Relaxed crystal structures

Zr3Al3C5 (P63/mmc), relaxed in LDA:
{"group": "P6_3/mmc", "cell": {"a": 3.311, "c": 27.261}, "sites": [["Zr", "2a", 0, 0, 0], ["Zr", "4f", "1/3", "2/3", 0.5954], ["Al", "2b", 0, 0, 0.25], ["Al", "4f", "1/3", "2/3", 0.1768], ["C", "2c", "1/3", "2/3", 0.25], ["C", "4e", 0, 0, 0.1517], ["C", "4f", "1/3", "2/3", 0.0499]]}
